Relaxed structures from a DFT study of gaseous FeCpH(CO); name: carbonyl(cyclopentadienyl)hydridoiron

They can include metastable forms and fragments. An ion may have rearranged or come apart. Learned potentials proposed many of the starting structures.

The neutral form of FeCpH(CO) (6 C, 1 Fe, 6 H and 1 O atoms, triplet), relaxed in ωB97X-D3(BJ):
14
pbc="F F F"
Fe -0.734 0.477 0.441
C -0.391 -0.998 -1.092
C 0.49 0.09 -1.306
C 1.351 0.186 -0.16
C 1.015 -0.858 0.735
C -0.095 -1.564 0.19
H -1.183 -1.33 -1.763
H 0.526 0.733 -2.185
H 2.145 0.92 -0.02
H 1.473 -1.04 1.707
H -0.602 -2.413 0.645
H -2.049 0.186 1.181
C -0.912 2.245 0.724
O -1.034 3.366 0.904

The cation of FeCpH(CO) (6 C, 1 Fe, 6 H and 1 O atoms, charge +1, quartet), relaxed in ωB97X-D3(BJ):
14
pbc="F F F"
Fe 1.087 -0.359 0.74
C -0.998 0.875 0.006
C -0.123 0.614 -1.193
C 0.106 -0.883 -1.142
C -0.648 -1.409 -0.113
C -1.328 -0.308 0.599
H -1.34 1.866 0.309
H -0.635 0.9 -2.132
H 0.638 -1.454 -1.906
H -0.787 -2.472 0.103
H -1.985 -0.435 1.462
H 0.807 1.227 -1.209
C 2.264 0.625 1.896
O 2.941 1.213 2.579

The anion of FeCpH(CO) (6 C, 1 Fe, 6 H and 1 O atoms, charge -1, doublet), relaxed in ωB97X-D3(BJ):
14
pbc="F F F"
Fe 0.771 -0.391 -0.448
C -0.351 1.254 0.327
C -0.317 0.269 1.366
C -0.914 -0.907 0.852
C -1.367 -0.646 -0.478
C -1.034 0.703 -0.803
H 0.046 2.267 0.399
H 0.14 0.386 2.349
H -0.99 -1.863 1.372
H -1.867 -1.362 -1.131
H -1.26 1.225 -1.734
H 1.327 -1.807 -0.83
C 2.361 0.221 -0.589
O 3.455 0.65 -0.652
